Relaxed point defects in CuSCa2AlO3 (P4/nmm)

Each is one defect in a periodic cell, named by the atoms that it adds and removes. Nearby atoms may have rearranged, and its site needn't be the most stable one. Unless it was free, the lattice is the bulk crystal's, which may come from another functional.

One interstitial Cu atom (Al16Ca32Cu17O48S16, charge +1), loosely relaxed in r2SCAN:
129
Lattice="7.3698 7.3698 0 -7.3698 7.3698 0 0 0 15.0534" pbc="T T T"
Cu -2.772 2.774 0.017
Cu -0.925 4.608 0.038
Cu 2.758 4.6 0.036
Cu -4.687 4.703 0.034
Cu 0.915 6.455 0.013
Cu -4.699 8.206 0.036
Cu 6.523 8.204 0.032
Cu -0.917 8.302 0.037
Cu 2.756 8.304 0.039
Cu -2.769 10.143 0.017
Cu -0.842 12.077 0.033
Cu -2.729 6.456 0.106
Cu 4.562 6.457 0.103
Cu 0.909 13.821 1.135
S -2.787 4.602 1.532
S 0.918 4.609 1.522
S -2.785 8.308 1.528
S 0.918 8.297 1.525
S 4.621 8.309 1.53
S -2.752 11.977 1.53
S 0.911 1.127 1.595
S 0.919 11.778 1.592
Ca -0.946 2.795 2.942
Ca 2.778 2.795 2.943
Ca -0.912 6.454 2.919
Ca 2.745 6.456 2.919
Ca -0.945 10.114 2.941
Ca 2.778 10.112 2.943
Ca -4.509 6.455 3.033
Ca 6.34 6.455 3.032
O -2.769 2.771 4.437
O 0.915 2.766 4.431
O -4.602 4.613 4.434
O -0.925 4.608 4.422
O 2.757 4.61 4.419
O -6.456 6.455 4.395
O 0.916 6.454 4.408
O -4.599 8.296 4.437
O -0.922 8.301 4.419
O 2.757 8.3 4.419
O 6.433 8.296 4.437
O -2.767 10.14 4.435
O 0.916 10.143 4.434
O -0.937 11.984 4.436
O -2.738 6.456 4.455
O 4.573 6.455 4.457
Al 0.918 0.926 4.749
Al 0.916 4.612 4.748
Al 0.918 8.298 4.749
Al -2.759 4.608 4.769
Al 4.589 4.607 4.769
Al -2.755 8.304 4.768
Al 4.589 8.304 4.768
Al 0.916 11.984 4.751
Ca -0.921 2.768 6.305
Ca 2.755 2.769 6.302
Ca -4.612 6.452 6.323
Ca -0.912 6.456 6.308
Ca 2.745 6.455 6.308
Ca 6.445 6.454 6.326
Ca -0.921 10.141 6.305
Ca 2.753 10.142 6.304
O -2.759 4.609 6.549
O 0.915 4.621 6.535
O 4.592 4.608 6.549
O -6.456 8.276 6.536
O -2.755 8.3 6.548
O 0.917 8.286 6.535
O 4.589 8.301 6.548
O 0.915 12.006 6.538
O -0.93 2.781 8.548
O 2.759 2.775 8.547
O 2.758 10.132 8.55
O -4.621 6.458 8.568
O -0.914 6.455 8.568
O 2.749 6.456 8.569
O 6.452 6.451 8.569
O -0.922 10.134 8.55
Ca 0.915 0.927 8.781
Ca -2.766 4.621 8.799
Ca 0.916 4.623 8.795
Ca 4.6 4.616 8.797
Ca -2.769 8.293 8.795
Ca 0.919 8.292 8.793
Ca 4.601 8.292 8.797
Ca 0.916 11.98 8.784
Al -0.933 2.783 10.327
Al 2.766 2.782 10.326
Al -0.93 10.13 10.33
Al 2.763 10.13 10.329
Al -4.61 6.456 10.356
Al -0.925 6.455 10.354
Al 2.758 6.455 10.355
Al 6.444 6.456 10.356
O 0.917 2.799 10.642
O -0.928 0.94 10.665
O -2.77 2.771 10.661
O -0.926 4.615 10.684
O 2.761 4.614 10.68
O -6.453 6.457 10.697
O -2.769 6.459 10.672
O 0.916 6.456 10.696
O 4.602 6.454 10.672
O -4.608 8.31 10.666
O -0.926 8.296 10.68
O 2.759 8.296 10.681
O -2.767 10.139 10.661
O 0.917 10.112 10.652
O -0.927 11.973 10.669
O 2.76 11.973 10.666
Ca 0.916 1.03 12.063
Ca 0.918 11.888 12.07
Ca -2.741 4.593 12.157
Ca 0.918 4.625 12.183
Ca 4.571 4.589 12.159
Ca -2.741 8.32 12.161
Ca 0.918 8.285 12.185
Ca 4.573 8.319 12.158
S -4.412 6.454 13.502
S 6.248 6.452 13.499
S -0.941 2.753 13.57
S -0.923 6.455 13.58
S 2.755 6.457 13.583
S -4.599 10.117 13.569
S -0.937 10.161 13.572
S 2.772 10.159 13.569
Cu -6.451 6.473 13.974
Cu 0.913 2.79 14.961
Cu 0.921 10.114 14.96

One interstitial Al atom (Al17Ca32Cu16O48S16, charge +3), loosely relaxed in r2SCAN:
129
Lattice="7.3698 7.3698 0 -7.3698 7.3698 0 0 0 15.0534" pbc="T T T"
Cu -4.604 4.605 0.036
Cu -0.925 4.61 0.019
Cu 2.765 4.603 0.035
Cu -4.611 8.295 0.018
Cu 2.761 8.293 0.02
Cu -0.924 11.978 0.019
S 0.91 0.922 1.493
S -2.755 4.601 1.523
S 0.911 4.613 1.52
S -2.753 8.293 1.49
S 0.898 8.292 1.5
S 4.629 8.292 1.496
S -2.755 11.983 1.524
S 0.911 11.97 1.521
Ca 2.763 2.774 2.81
Ca -4.606 6.438 2.811
Ca -0.883 2.741 2.869
Ca -0.96 6.471 2.87
Ca 2.764 6.492 2.853
Ca -0.96 10.111 2.87
Ca 2.764 10.09 2.853
Ca -0.884 13.842 2.871
O -4.606 8.291 4.249
O -2.715 2.728 4.358
O -0.921 4.606 4.38
O 2.763 4.684 4.356
O -6.402 6.424 4.449
O -2.81 6.424 4.45
O 0.872 6.483 4.358
O 4.654 6.483 4.361
O 2.763 8.291 4.419
O 0.873 10.098 4.36
O -2.811 10.157 4.448
O 2.763 11.898 4.356
O -0.921 11.976 4.381
O 0.968 2.788 4.45
O -0.833 0.921 4.562
O -1.01 8.291 4.56
Al -2.742 4.553 4.657
Al 0.899 4.659 4.657
Al 4.628 4.657 4.657
Al -6.362 8.29 4.729
Al -2.85 8.29 4.73
Al 0.898 8.29 4.724
Al 4.629 8.291 4.725
Al 0.899 11.924 4.657
Ca 2.766 3.157 6.074
Ca -4.608 6.054 6.074
Ca -0.979 2.81 6.248
Ca -0.86 6.401 6.248
Ca 6.395 6.4 6.248
Ca -0.868 10.18 6.248
Ca 2.76 6.53 6.263
Ca 2.769 10.05 6.263
O -2.778 4.551 6.485
O 0.934 4.66 6.485
O 4.592 4.666 6.485
O 0.938 8.295 6.519
O 4.589 8.287 6.519
O 0.937 11.914 6.485
O -6.095 8.293 6.584
O -3.117 8.289 6.584
Al -4.606 8.291 7.526
O 2.767 6.465 8.533
O -4.605 6.801 8.467
O -4.607 9.779 8.468
O 2.761 10.116 8.533
O -0.976 2.75 8.567
O -0.865 6.462 8.567
O 6.39 6.462 8.567
O -0.86 10.117 8.567
Ca -2.717 4.547 8.803
Ca 0.874 4.663 8.804
Ca 4.655 4.66 8.803
Ca 1.004 8.288 8.788
Ca 4.524 8.294 8.789
Ca 0.874 11.922 8.803
Ca 0.528 0.92 8.978
Ca -2.369 8.292 8.977
Al 2.763 6.425 10.327
Al -4.606 6.535 10.322
Al -4.605 10.047 10.322
Al 2.764 10.157 10.327
Al -0.973 2.786 10.395
Al -0.868 6.426 10.395
Al 6.397 6.426 10.395
Al -0.869 10.155 10.395
O 2.764 4.518 10.492
O -4.606 4.695 10.493
O 0.897 2.717 10.601
O -6.472 6.495 10.602
O -2.739 6.495 10.601
O 2.764 8.291 10.633
O -2.739 10.086 10.602
O -2.798 2.812 10.692
O -0.921 4.606 10.672
O 0.956 6.4 10.692
O 4.571 6.401 10.69
O -0.844 8.291 10.696
O 6.372 8.291 10.696
O 0.956 10.181 10.69
O -0.921 11.976 10.671
O -4.606 8.291 10.802
Ca 0.91 0.922 12.24
Ca -2.787 4.645 12.181
Ca 0.945 4.568 12.181
Ca -2.753 8.291 12.24
Ca 0.965 8.29 12.198
Ca 4.562 8.291 12.198
Ca -2.788 11.938 12.18
Ca 0.944 12.014 12.181
S -0.928 2.777 13.527
S -0.918 6.436 13.526
S -0.916 10.146 13.527
S 2.762 10.154 13.547
S -0.928 13.806 13.525
S 2.763 2.772 13.555
S -4.608 6.44 13.559
S 2.763 6.428 13.55
Cu -0.916 0.92 15.027
Cu -2.768 2.766 15.032
Cu 0.909 2.776 15.034
Cu -2.755 6.439 15.037
Cu 4.607 6.449 15.034
Cu 0.918 6.453 15.032
Cu -0.922 8.288 15.027
Cu 0.923 10.131 15.035
Cu -2.753 10.151 15.034
Cu 0.904 13.806 15.035

O in place of one Ca atom (Al16Ca31Cu16O49S16, charge -2), relaxed in r2SCAN:
128
Lattice="7.3698 7.3698 0 -7.3698 7.3698 0 0 0 15.0534" pbc="T T T"
Cu -0.913 0.92 0.027
Cu 0.922 2.756 0.01
Cu -4.597 4.611 0.023
Cu -0.922 4.602 0.014
Cu 2.769 4.6 0.023
Cu 0.913 6.447 0.009
Cu -6.451 6.461 0.005
Cu -4.605 8.293 0.031
Cu -0.909 8.293 0.026
Cu 2.763 8.291 0.033
Cu 0.924 10.135 0.011
Cu -0.919 11.983 0.015
S -2.753 4.598 1.515
S 0.925 4.613 1.519
S -6.448 8.29 1.54
S -2.743 8.292 1.503
S 0.93 8.292 1.532
S 4.614 8.291 1.528
S -2.752 11.986 1.518
S 0.926 11.972 1.52
Ca -0.918 2.765 2.899
Ca -4.569 6.425 2.866
Ca -0.906 6.444 2.894
Ca 2.767 6.458 2.898
Ca -0.904 10.137 2.892
Ca 2.766 10.125 2.899
Ca -4.569 10.158 2.862
Ca -0.915 13.821 2.901
O -4.549 8.293 4.237
O 0.95 2.769 4.305
O -6.419 6.448 4.322
O -0.882 0.924 4.425
O -4.593 4.593 4.379
O -0.91 4.597 4.379
O 2.779 4.619 4.378
O -2.739 6.437 4.383
O 0.925 6.44 4.406
O 4.616 6.462 4.381
O -0.908 8.29 4.367
O 2.762 8.29 4.381
O -2.737 10.145 4.38
O 0.924 10.14 4.407
O 4.613 10.122 4.379
O -0.908 11.986 4.376
Al -6.385 8.294 4.556
Al -2.748 4.593 4.718
Al 0.931 4.588 4.713
Al -2.751 8.291 4.689
Al 0.927 8.289 4.723
Al 4.62 8.293 4.732
Al -2.747 11.988 4.712
Al 0.932 11.993 4.715
Ca -4.563 6.415 6.323
Ca -0.924 6.439 6.292
Ca 2.773 6.452 6.302
O -5.966 8.315 6.315
Ca -0.921 10.136 6.292
Ca 2.777 10.133 6.303
Ca -4.547 10.182 6.323
Ca -0.909 2.737 6.382
Ca 6.438 6.444 6.371
O -2.77 4.615 6.495
O 0.934 4.563 6.504
O 4.602 4.604 6.492
O -2.735 8.289 6.483
O 0.913 8.293 6.512
O 4.523 8.291 6.515
O 0.927 12.005 6.505
O 0.201 0.886 7.187
O -4.46 6.313 8.535
O -4.459 10.272 8.536
O -1.143 2.99 8.571
O 6.216 6.228 8.57
O -0.906 6.457 8.555
O 2.734 6.453 8.558
O -0.907 10.122 8.555
O 2.732 10.129 8.558
Ca 0.899 4.547 8.791
Ca -2.787 4.622 8.804
Ca 4.581 4.591 8.807
Ca -2.84 8.289 8.775
Ca 0.914 8.292 8.803
Ca 4.661 8.288 8.791
Ca 0.901 12.036 8.791
Al 2.717 2.73 10.288
Al -0.923 2.75 10.305
Al -4.653 6.482 10.287
Al 6.446 6.463 10.303
Al 2.754 10.142 10.35
Al -0.933 6.448 10.35
Al 2.754 6.441 10.351
Al -0.934 10.134 10.35
O 0.899 2.813 10.673
O -0.934 4.624 10.733
O 2.744 4.601 10.696
O 4.577 6.443 10.733
O -2.77 6.46 10.692
O 0.914 6.453 10.695
O -4.58 8.291 10.688
O -0.92 8.29 10.691
O 2.747 8.291 10.678
O 6.371 8.291 10.669
O -2.771 10.121 10.693
O 0.913 10.129 10.695
O 4.578 10.139 10.729
O -0.935 11.959 10.73
O 2.745 11.981 10.695
O 0.898 13.768 10.671
Ca 0.895 0.92 12.003
Ca -2.781 4.617 12.153
Ca 0.91 4.597 12.166
Ca 4.588 4.594 12.155
Ca -2.783 8.29 12.159
Ca 0.916 8.291 12.172
Ca 4.594 8.291 12.166
Ca 0.91 11.984 12.165
S -0.917 2.755 13.58
S 2.749 2.755 13.579
S -4.621 6.457 13.581
S -0.919 6.453 13.572
S 2.753 6.452 13.583
S 6.452 6.457 13.576
S -0.917 10.13 13.575
S 2.753 10.13 13.578
Cu -2.761 6.445 15.032
Cu 4.609 6.452 15.037
Cu -2.764 10.144 15.031
Cu 4.601 10.127 15.035

O in place of one Ca atom (Al16Ca31Cu16O49S16, charge -4), loosely relaxed in r2SCAN:
128
Lattice="7.3698 7.3698 0 -7.3698 7.3698 0 0 0 15.0534" pbc="T T T"
Cu -0.918 0.95 0.04
Cu 0.923 2.772 0.004
Cu -4.607 4.613 0.034
Cu -0.926 4.617 0.027
Cu 2.778 4.615 0.029
Cu 0.922 6.466 0.032
Cu 4.6 6.463 0.017
Cu -4.605 8.31 0.041
Cu -0.917 8.315 0.026
Cu 2.765 8.314 0.029
Cu -0.918 11.986 0.037
S 0.923 0.932 1.541
S -2.758 4.615 1.531
S 0.924 4.616 1.527
S 4.608 4.615 1.533
S -2.749 8.308 1.526
S 0.926 8.322 1.532
S 4.599 8.313 1.534
S 0.924 11.98 1.532
Ca -0.933 2.795 2.885
Ca 2.791 2.798 2.883
Ca -4.6 6.45 2.909
Ca -0.923 6.458 2.891
Ca 2.783 6.462 2.902
Ca 6.447 6.454 2.946
Ca -0.915 10.139 2.882
Ca 2.773 10.135 2.891
O -0.915 0.956 4.334
O 0.93 2.806 4.286
O 0.928 6.457 4.341
O -4.59 8.315 4.312
O -2.746 10.144 4.343
O -2.764 2.781 4.35
O -0.921 4.632 4.376
O 2.779 4.63 4.372
O -6.436 6.46 4.374
O -2.762 6.462 4.381
O 4.604 6.463 4.394
O -0.917 8.292 4.375
O 2.776 8.297 4.389
O 0.928 10.122 4.365
O -0.912 11.96 4.351
O 2.763 11.972 4.36
Al 0.932 0.962 4.638
Al -2.769 4.624 4.725
Al 0.933 4.62 4.688
Al -2.769 8.304 4.696
Al 0.93 8.287 4.712
Al 4.64 8.296 4.729
Al -2.739 11.998 4.742
Al 0.92 11.983 4.7
Ca 2.734 2.744 6.334
Ca -0.881 2.751 6.332
Ca -0.927 6.44 6.31
Ca 2.822 6.433 6.325
Ca -0.983 10.132 6.253
Ca 2.826 10.14 6.251
O 0.969 1.032 6.391
O -2.741 4.582 6.495
O 0.919 4.62 6.472
Ca -4.685 6.575 6.454
O 0.923 8.244 6.49
O -2.75 8.353 6.478
O 4.583 8.408 6.499
O -2.802 11.883 6.504
O 0.924 11.917 6.468
Ca -0.556 13.994 6.686
O -1.021 2.974 8.509
O 2.839 2.961 8.512
O -3.971 6.497 8.481
O 5.705 6.5 8.514
O -0.854 10.028 8.506
O 2.685 10.037 8.507
O -0.779 6.449 8.58
O 2.609 6.444 8.586
Ca 0.922 11.625 8.684
O 0.849 13.84 8.703
Ca 0.924 4.551 8.761
Ca -2.705 4.695 8.841
Ca 4.518 4.655 8.83
Ca 0.921 8.223 8.776
Ca -2.716 8.282 8.827
Ca 4.53 8.33 8.821
Al -5.099 6.598 9.878
Al -0.547 13.945 9.927
Al 2.699 2.716 10.25
Al -0.877 2.733 10.25
Al -0.923 10.15 10.304
Al 2.745 10.166 10.306
Al -0.853 6.441 10.388
Al 2.704 6.44 10.391
O 2.677 12.049 10.448
O -0.88 12.025 10.456
O -4.592 8.276 10.551
O 6.387 8.299 10.561
O -2.804 2.81 10.66
O 0.913 2.771 10.709
O -0.865 4.572 10.691
O 2.706 4.564 10.689
O -0.861 8.332 10.666
O 2.704 8.339 10.66
O -2.75 10.141 10.657
O 0.914 10.164 10.707
O -2.566 6.455 10.813
O 0.924 6.46 10.827
O 4.409 6.452 10.863
O -6.485 6.517 11.108
Ca 0.904 0.994 12.142
Ca -2.808 4.681 12.066
Ca 4.633 4.657 12.076
Ca -2.804 8.241 12.078
Ca 4.624 8.262 12.092
Ca 0.91 12.015 12.132
Ca 0.92 4.572 12.177
Ca 0.92 8.337 12.179
S -0.936 2.777 13.585
S -4.59 6.462 13.627
S -0.903 6.468 13.617
S 2.741 6.467 13.625
S 6.421 6.465 13.638
S -4.598 10.138 13.585
S -0.927 10.161 13.554
S 2.766 10.163 13.554
Cu -2.774 2.778 15.035
Cu -6.449 6.471 15.037
Cu -2.76 6.454 15.049
Cu 0.92 10.147 15.026
Cu -2.752 10.153 15.033

O in place of one Cu atom (Al16Ca32Cu15O49S16, charge -1), loosely relaxed in r2SCAN:
128
Lattice="7.3698 7.3698 0 -7.3698 7.3698 0 0 0 15.0534" pbc="T T T"
Cu 2.703 8.276 0.025
Cu 6.45 8.279 0.004
S -3.072 8.293 1.025
S 0.884 0.919 1.512
S -2.767 4.623 1.483
S 0.909 4.605 1.49
S 0.796 8.29 1.456
S 4.556 8.288 1.479
S -2.769 11.957 1.485
S 0.907 11.974 1.493
O -2.48 8.295 2.59
Ca -0.925 2.755 2.859
Ca 2.735 6.443 2.866
Ca -4.596 6.471 2.867
Ca -0.954 6.476 2.919
Ca 6.443 6.455 2.861
Ca -4.596 10.111 2.869
Ca -0.953 10.108 2.92
Ca 2.735 10.139 2.866
O 2.749 8.292 4.345
O 4.591 10.127 4.35
O 0.911 2.767 4.371
O -0.932 4.596 4.384
O 2.75 4.613 4.373
O 0.913 6.45 4.382
O 4.59 6.454 4.352
O -4.638 8.291 4.366
O 6.431 8.291 4.387
O 0.912 10.132 4.386
O -0.931 11.986 4.385
O 2.749 11.969 4.371
O 0.911 13.816 4.371
O -2.779 6.411 4.462
O -2.78 10.172 4.464
Al -2.776 8.292 4.631
O -0.897 8.292 4.556
Al 0.903 0.922 4.687
Al -2.78 4.585 4.717
Al 0.912 4.605 4.705
Al 4.591 4.627 4.72
Al 0.928 8.291 4.747
Al 4.588 8.291 4.687
Al 0.913 11.979 4.706
Ca -0.946 6.448 6.246
Ca -4.613 6.474 6.244
Ca -4.606 10.104 6.243
Ca -0.956 10.137 6.247
Ca -0.935 2.759 6.253
Ca 2.754 6.456 6.269
Ca 6.437 6.453 6.253
Ca 2.76 10.13 6.267
O 0.903 0.924 6.487
O -2.773 4.544 6.511
O 0.908 4.6 6.498
O 4.595 4.678 6.513
O -2.845 8.285 6.476
O 1.019 8.296 6.532
O 4.58 8.291 6.482
O 0.905 11.976 6.499
O -0.93 2.739 8.528
O 2.749 2.771 8.524
O -4.619 6.443 8.526
O -0.951 6.457 8.52
O 2.762 6.458 8.531
O 6.44 6.472 8.527
O -0.945 10.121 8.522
O 2.758 10.121 8.529
Ca 0.912 0.92 8.763
Ca -2.785 4.591 8.773
Ca 0.91 4.606 8.764
Ca 4.589 4.616 8.774
Ca -2.788 8.294 8.751
Ca 0.911 8.286 8.776
Ca 4.595 8.291 8.755
Ca 0.914 11.979 8.764
Al -0.932 2.756 10.322
Al 2.751 2.765 10.322
Al -4.62 6.445 10.323
Al -0.941 6.449 10.317
Al 2.75 6.453 10.319
Al 6.438 6.454 10.321
Al -0.942 10.131 10.318
Al 2.751 10.128 10.318
O 0.91 2.764 10.639
O -0.937 4.601 10.628
O 2.75 4.614 10.623
O -2.78 6.442 10.641
O 0.905 6.449 10.633
O 4.594 6.454 10.646
O -4.621 8.29 10.631
O -0.941 8.289 10.647
O -2.78 10.137 10.643
O 0.906 10.129 10.631
O 4.594 10.125 10.647
O -0.935 11.979 10.627
O 2.749 11.965 10.626
O 0.909 13.816 10.641
O 2.748 8.291 10.655
O 6.441 8.29 10.662
Ca -2.789 4.601 12.149
Ca 0.917 4.598 12.147
Ca 4.582 4.608 12.148
Ca 0.9 8.29 12.148
Ca 0.918 11.98 12.147
Ca -6.442 8.291 12.175
Ca -2.798 8.29 12.16
Ca 4.597 8.29 12.159
S -0.936 2.761 13.536
S 2.739 2.782 13.491
S -4.631 6.429 13.491
S -0.916 6.417 13.483
S 6.435 6.446 13.531
S 2.744 6.461 13.532
S 2.743 10.12 13.541
S -0.916 10.162 13.481
Cu -2.806 10.21 14.947
Cu 1.008 2.649 15.022
Cu -0.896 4.56 15.045
Cu 2.715 4.606 15.028
Cu -2.81 6.379 14.951
Cu 0.882 6.435 15.023
Cu 4.59 6.447 15.022
Cu -6.368 6.551 15.026
Cu -1.009 8.291 14.965
Cu 0.877 10.148 15.024
Cu 4.582 10.126 15.027
Cu -0.9 12.019 15.045
Cu 2.713 11.988 15.029

O in place of one Cu atom (Al16Ca32Cu15O49S16, charge -3), loosely relaxed in r2SCAN:
128
Lattice="7.3698 7.3698 0 -7.3698 7.3698 0 0 0 15.0534" pbc="T T T"
Cu -2.79 6.447 0.032
Cu 0.881 6.422 0.034
Cu 4.679 6.469 0.037
Cu 2.767 8.249 0.01
Cu 4.63 10.079 0.01
Cu 0.894 10.155 0.005
Cu 2.666 12.061 0.022
Cu -0.842 4.529 0.061
Cu 2.787 4.72 0.145
Cu -4.78 8.057 0.123
Cu -1.013 8.298 0.066
Cu -0.939 11.993 0.057
O -4.612 10.086 0.499
S -2.788 4.555 1.493
S 0.917 8.284 1.5
S 4.589 8.285 1.521
S 0.907 11.939 1.527
S 0.822 4.706 1.679
S 4.683 4.701 1.666
S -6.541 8.144 1.717
S -2.687 8.136 1.679
Ca -4.631 10.092 2.765
Ca -0.908 2.725 2.871
Ca -4.638 6.4 2.879
Ca -0.942 6.417 2.932
Ca 2.753 6.436 2.899
Ca -0.947 10.11 2.871
Ca 2.736 10.11 2.868
Ca -0.923 13.787 2.911
O 0.905 2.741 4.425
O 2.746 4.59 4.404
O -4.622 8.247 4.409
O 2.744 8.275 4.404
O -2.781 10.103 4.402
O 0.898 10.098 4.395
O 4.593 10.104 4.376
O -0.935 11.942 4.449
O 2.746 11.93 4.402
O -0.943 4.575 4.451
O -2.785 6.399 4.464
O 0.906 6.438 4.463
O 4.587 6.437 4.464
O -0.932 8.262 4.45
O 6.424 8.264 4.455
O 0.906 13.767 4.474
Al -2.786 4.56 4.733
Al 0.913 4.576 4.712
Al -6.459 8.265 4.695
Al -2.788 8.263 4.702
Al 0.907 8.275 4.74
Al 4.584 8.278 4.731
Al -2.789 11.943 4.704
Al 0.906 11.928 4.732
Ca -4.629 6.414 6.245
Ca -4.623 10.102 6.242
Ca -0.937 2.731 6.25
Ca -0.938 6.422 6.258
Ca 2.746 6.424 6.251
Ca -0.942 10.105 6.254
Ca 2.746 10.106 6.298
Ca -0.935 13.793 6.251
O -2.805 4.53 6.524
O 0.916 4.574 6.52
O -6.453 8.274 6.512
O -2.791 8.276 6.513
O 0.927 8.303 6.529
O 4.559 8.31 6.523
O -2.794 11.932 6.514
O 0.927 11.896 6.525
O -1.037 2.738 8.517
O -4.619 6.298 8.509
O -0.938 6.42 8.52
O 2.744 6.547 8.507
O -4.627 10.102 8.534
O -0.835 10.104 8.52
O -0.943 13.787 8.52
O 2.745 10.104 8.588
Ca -2.792 4.56 8.774
Ca 0.924 4.556 8.779
Ca -6.448 8.281 8.78
Ca -2.8 8.289 8.778
Ca 0.91 8.275 8.776
Ca 4.583 8.281 8.774
Ca -2.801 11.92 8.779
Ca 0.912 11.939 8.777
Al -0.963 2.734 10.309
Al -4.623 6.387 10.298
Al -0.938 6.419 10.307
Al 2.745 6.451 10.293
Al -0.917 10.104 10.312
Al -0.939 13.788 10.311
Al -4.624 10.105 10.393
Al 2.746 10.104 10.386
O 0.855 2.735 10.51
O 2.744 4.634 10.493
O -4.621 8.206 10.492
O -2.734 10.105 10.514
O -0.947 4.582 10.644
O -2.775 6.402 10.624
O 0.9 6.437 10.641
O 4.588 6.434 10.622
O -0.932 8.256 10.647
O 6.423 8.256 10.641
O -0.93 11.951 10.644
O 0.902 13.77 10.628
O 2.747 8.266 10.711
O 0.905 10.104 10.709
O 4.588 10.103 10.708
O 2.747 11.941 10.708
Ca 0.91 4.589 12.109
Ca 4.587 4.6 12.121
Ca -6.451 8.23 12.122
Ca -2.799 8.233 12.123
Ca -2.778 4.599 12.199
Ca 4.607 8.236 12.195
Ca 0.895 8.25 12.194
Ca 0.898 11.975 12.214
S -4.619 10.109 12.812
S -0.935 13.781 13.528
S -0.918 2.725 13.571
S -0.934 6.413 13.557
S 2.745 6.369 13.587
S -4.63 6.462 13.564
S -0.961 10.101 13.562
S 2.754 10.105 13.565
Cu 1.039 2.728 14.607
Cu -2.868 10.08 14.675
Cu -0.622 0.781 15.034

O in place of one Cu atom (Al16Ca32Cu15O49S16, charge -2, atomic moments summing to 0.8 μB), relaxed in r2SCAN:
128
Lattice="7.3698 7.3698 0 -7.3698 7.3698 0 0 0 15.0534" pbc="T T T"
Cu 2.711 8.279 0.02
S -3.144 8.295 0.598
S 0.914 0.922 1.506
S -2.768 4.641 1.473
S 0.914 4.604 1.488
S 0.812 8.29 1.465
S 4.575 8.291 1.472
S -2.767 11.942 1.474
S 0.914 11.977 1.488
O -2.661 8.291 2.843
Ca -0.907 2.766 2.864
Ca 2.731 6.425 2.871
Ca -4.489 6.577 2.885
Ca -1.037 6.553 2.937
Ca -4.49 10.006 2.885
Ca -1.036 10.029 2.937
Ca 2.732 10.155 2.87
Ca -0.906 13.815 2.864
O 4.594 6.458 4.337
O 2.758 8.29 4.33
O 4.593 10.122 4.338
O 0.915 2.76 4.374
O -0.932 4.597 4.378
O 2.757 4.606 4.373
O 0.911 6.45 4.381
O 6.427 8.29 4.377
O 0.913 10.13 4.38
O -0.932 11.984 4.379
O 2.758 11.975 4.373
O 0.916 13.82 4.375
O -4.668 8.291 4.536
O -2.772 6.383 4.593
O -2.772 10.198 4.594
Al 0.885 0.921 4.726
Al -2.775 4.568 4.744
Al 0.915 4.6 4.691
Al 4.594 4.643 4.744
Al -2.766 8.291 4.68
O -0.862 8.291 4.65
Al 4.59 8.29 4.677
Al 0.916 11.981 4.691
Al 0.95 8.29 4.762
Ca -4.602 6.48 6.245
Ca -4.604 10.101 6.245
Ca -0.932 2.751 6.265
Ca -0.951 6.444 6.25
Ca 2.76 6.458 6.272
Ca 6.437 6.458 6.265
Ca -0.948 10.138 6.25
Ca 2.759 10.122 6.272
O 0.815 0.918 6.524
O -2.769 4.456 6.535
O 0.906 4.606 6.494
O 4.601 4.752 6.535
O -2.82 8.292 6.535
O 1.08 8.288 6.546
O 4.581 8.291 6.475
O 0.907 11.976 6.493
O -0.944 2.73 8.531
O 2.75 2.773 8.529
O -4.622 6.435 8.53
O -0.939 6.453 8.524
O 2.761 6.467 8.529
O 6.429 6.477 8.531
O -0.941 10.125 8.524
O 2.763 10.113 8.53
Ca 4.592 8.289 8.747
Ca 0.901 0.92 8.773
Ca -2.781 4.592 8.776
Ca 0.91 4.598 8.757
Ca 4.588 4.62 8.776
Ca -2.786 8.288 8.771
Ca 0.919 8.291 8.779
Ca 0.91 11.977 8.757
Al -0.935 2.754 10.32
Al 2.75 2.766 10.328
Al -4.619 6.442 10.329
Al -0.944 6.449 10.32
Al 2.749 6.457 10.314
Al 6.435 6.454 10.32
Al -0.943 10.129 10.32
Al 2.749 10.122 10.314
O 0.904 2.762 10.621
O -0.941 4.597 10.614
O 2.75 4.622 10.603
O -2.781 6.442 10.647
O 0.905 6.451 10.619
O 4.592 6.458 10.644
O -4.623 8.29 10.632
O -0.948 8.289 10.645
O -2.781 10.137 10.646
O 0.905 10.127 10.622
O 4.591 10.12 10.643
O -0.94 11.981 10.614
O 2.75 11.957 10.603
O 0.904 13.816 10.62
O 2.747 8.289 10.659
O 6.442 8.289 10.665
Ca -2.79 4.591 12.135
Ca 0.909 4.604 12.127
Ca 4.58 4.617 12.134
Ca 0.896 8.289 12.142
Ca 0.911 11.974 12.128
Ca -6.444 8.291 12.167
Ca -2.807 8.29 12.196
Ca 4.596 8.29 12.157
S 2.694 2.84 13.407
S -4.676 6.371 13.407
S -0.885 6.403 13.431
S -0.886 10.178 13.431
S -0.941 2.76 13.521
S 2.743 6.467 13.524
S 6.432 6.453 13.52
S 2.74 10.111 13.528
Cu -2.789 6.278 14.821
Cu -2.789 10.315 14.82
Cu -0.895 0.928 15.036
Cu 1.029 2.658 15.022
Cu 2.707 4.615 15.031
Cu 0.865 6.441 15.021
Cu 4.597 6.45 15.022
Cu -6.345 6.563 15.021
Cu -0.986 8.296 15.049
Cu 0.861 10.139 15.021
Cu 4.582 10.13 15.023
Cu -0.884 12.037 15.05
Cu 2.705 11.975 15.03
Cu -0.888 4.553 15.05
